Relaxed structures: Sn(100) on W2C(101) (ζ-Fe2N structure)

The metal film is strained to fit the substrate, and the learned potential PET-MAD placed it. DFT then relaxed the substrate's upper half and the film's two nearest planes, with the rest of the film rigid.

The strained film alone (56 Sn atoms), relaxed in r2SCAN+rVV10:
56
Lattice="0 6.0644 0 -21.0378 0 0 0 0 31.3189" pbc="T T F"
Sn -10.587 3.72 14.989
Sn -0.08 0.39 16.235
Sn -15.326 5.321 16.762
Sn -12.354 5.293 16.794
Sn -8.815 5.306 16.806
Sn -5.838 5.328 16.788
Sn -2.873 2.131 16.906
Sn -5.973 2.296 16.892
Sn -2.742 5.115 16.891
Sn -18.419 5.166 16.904
Sn -12.217 2.135 16.957
Sn -8.964 2.156 16.951
Sn -15.224 2.275 16.962
Sn -18.313 2.191 17.087
Sn -0.144 2.459 18.473
Sn -0.137 5.468 19.131
Sn -12.165 5.247 19.726
Sn -15.202 5.335 19.699
Sn -9.148 5.261 19.732
Sn -6.108 5.345 19.733
Sn -18.227 5.238 19.818
Sn -3.098 5.217 19.813
Sn -12.224 2.226 19.897
Sn -9.131 2.246 19.883
Sn -2.818 2.186 19.887
Sn -15.437 2.286 19.925
Sn -5.934 2.294 19.852
Sn -18.597 2.211 20.044
Sn -20.026 2.258 22.777
Sn -17.02 2.258 22.777
Sn -14.015 2.258 22.777
Sn -11.009 2.258 22.777
Sn -8.004 2.258 22.777
Sn -4.998 2.258 22.777
Sn -1.993 2.258 22.777
Sn -20.777 5.291 22.777
Sn -17.771 5.291 22.777
Sn -14.766 5.291 22.777
Sn -11.761 5.291 22.777
Sn -8.755 5.291 22.777
Sn -5.75 5.291 22.777
Sn -2.744 5.291 22.777
Sn -19.274 2.259 25.711
Sn -16.269 2.259 25.711
Sn -13.263 2.259 25.711
Sn -10.258 2.259 25.711
Sn -7.253 2.259 25.711
Sn -4.247 2.259 25.711
Sn -1.242 2.259 25.711
Sn -18.523 5.291 25.711
Sn -15.517 5.291 25.711
Sn -12.512 5.291 25.711
Sn -9.507 5.291 25.711
Sn -6.501 5.291 25.711
Sn -3.496 5.291 25.711
Sn -0.49 5.291 25.711

The substrate's slab alone (36 C and 72 W atoms), relaxed in r2SCAN+rVV10:
108
Lattice="0 6.0644 0 -21.0378 0 0 0 0 31.3189" pbc="T T F"
C -18.904 3.778 5.5
C -11.891 3.778 5.5
C -4.879 3.778 5.5
C -15.402 2.243 5.686
C -8.389 2.243 5.686
C -1.377 2.243 5.686
W -20.397 2.267 5.741
W -13.385 2.267 5.741
W -6.372 2.267 5.741
C -15.381 5.298 5.712
C -8.369 5.298 5.712
C -1.356 5.298 5.712
W -20.364 5.299 5.763
W -13.352 5.299 5.763
W -6.339 5.299 5.763
W -17.387 2.391 6.168
W -10.374 2.391 6.168
W -3.362 2.391 6.168
W -17.37 5.159 6.175
W -10.357 5.159 6.175
W -3.344 5.159 6.175
W -15.223 0.743 7.227
W -8.21 0.743 7.227
W -1.197 0.743 7.227
W -15.226 3.766 7.194
W -8.213 3.766 7.194
W -1.201 3.766 7.194
C -17.317 0.749 7.456
C -10.305 0.749 7.456
C -3.292 0.749 7.456
W -19.402 0.762 7.699
W -12.389 0.762 7.699
W -5.376 0.762 7.699
W -19.383 3.75 7.8
W -12.371 3.75 7.8
W -5.358 3.75 7.8
W -17.14 2.262 8.934
W -10.127 2.262 8.934
W -3.115 2.262 8.934
W -17.138 5.309 8.939
W -10.125 5.309 8.939
W -3.112 5.309 8.939
C -15.683 3.768 9.223
C -8.67 3.768 9.223
C -1.658 3.768 9.223
C -19.2 5.33 9.216
C -12.188 5.33 9.216
C -5.175 5.33 9.216
W -14.21 2.287 9.523
W -7.198 2.287 9.523
W -0.185 2.287 9.523
W -14.252 5.319 9.477
W -7.24 5.319 9.477
W -0.227 5.319 9.477
W -19.007 0.719 10.723
W -11.994 0.719 10.723
W -4.982 0.719 10.723
W -19.071 3.761 10.668
W -12.059 3.761 10.668
W -5.046 3.761 10.668
C -14.096 0.751 10.937
C -7.083 0.751 10.937
C -0.071 0.751 10.937
C -17.617 2.275 11.04
C -10.605 2.275 11.04
C -3.592 2.275 11.04
W -16.18 0.744 11.241
W -9.168 0.744 11.241
W -2.155 0.744 11.241
W -16.19 3.796 11.263
W -9.178 3.796 11.263
W -2.165 3.796 11.263
W -21.027 2.265 12.438
W -14.014 2.265 12.438
W -7.002 2.265 12.438
W -20.956 5.376 12.478
W -13.943 5.376 12.478
W -6.931 5.376 12.478
C -19.559 3.791 12.692
C -12.546 3.791 12.692
C -5.534 3.791 12.692
C -16.019 5.332 12.738
C -9.007 5.332 12.738
C -1.994 5.332 12.738
W -18.092 5.338 12.955
W -11.079 5.338 12.955
W -4.066 5.338 12.955
W -18.059 2.346 13.103
W -11.046 2.346 13.103
W -4.033 2.346 13.103
W -15.79 3.608 13.936
W -8.778 3.608 13.936
W -1.765 3.608 13.936
W -15.962 0.86 14.105
W -8.949 0.86 14.105
W -1.936 0.86 14.105
W -19.977 0.704 14.476
C -17.945 0.697 14.532
W -12.965 0.704 14.476
C -10.932 0.697 14.532
W -5.952 0.704 14.476
C -3.92 0.697 14.532
W -20.209 3.782 14.581
W -13.196 3.782 14.581
W -6.184 3.782 14.581
C -14.461 2.163 14.834
C -7.449 2.163 14.834
C -0.436 2.163 14.834

The strained film alone (56 Sn atoms), relaxed in r2SCAN+rVV10:
56
Lattice="0 6.0644 0 -21.0378 0 0 0 0 31.3189" pbc="T T F"
Sn -20.637 1.396 17.117
Sn -17.631 1.396 17.117
Sn -14.626 1.396 17.117
Sn -11.62 1.396 17.117
Sn -8.615 1.396 17.117
Sn -5.609 1.396 17.117
Sn -2.604 1.396 17.117
Sn -20.588 4.428 17.117
Sn -17.582 4.428 17.117
Sn -14.577 4.428 17.117
Sn -11.571 4.428 17.117
Sn -8.566 4.428 17.117
Sn -5.561 4.428 17.117
Sn -2.555 4.428 17.117
Sn -19.266 1.391 19.854
Sn -16.261 1.391 19.854
Sn -13.255 1.391 19.854
Sn -10.25 1.391 19.854
Sn -7.245 1.391 19.854
Sn -4.239 1.391 19.854
Sn -1.234 1.391 19.854
Sn -18.938 4.424 19.856
Sn -15.932 4.424 19.856
Sn -12.927 4.424 19.856
Sn -9.921 4.424 19.856
Sn -6.916 4.424 19.856
Sn -3.911 4.424 19.856
Sn -0.905 4.424 19.856
Sn -20.225 1.393 22.849
Sn -17.22 1.393 22.849
Sn -14.214 1.393 22.849
Sn -11.209 1.393 22.849
Sn -8.204 1.393 22.849
Sn -5.198 1.393 22.849
Sn -2.193 1.393 22.849
Sn -20.977 4.425 22.849
Sn -17.971 4.425 22.849
Sn -14.966 4.425 22.849
Sn -11.96 4.425 22.849
Sn -8.955 4.425 22.849
Sn -5.949 4.425 22.849
Sn -2.944 4.425 22.849
Sn -19.474 1.393 25.783
Sn -16.468 1.393 25.783
Sn -13.463 1.393 25.783
Sn -10.458 1.393 25.783
Sn -7.452 1.393 25.783
Sn -4.447 1.393 25.783
Sn -1.441 1.393 25.783
Sn -18.722 4.425 25.783
Sn -15.717 4.425 25.783
Sn -12.712 4.425 25.783
Sn -9.706 4.425 25.783
Sn -6.701 4.425 25.783
Sn -3.695 4.425 25.783
Sn -0.69 4.425 25.783
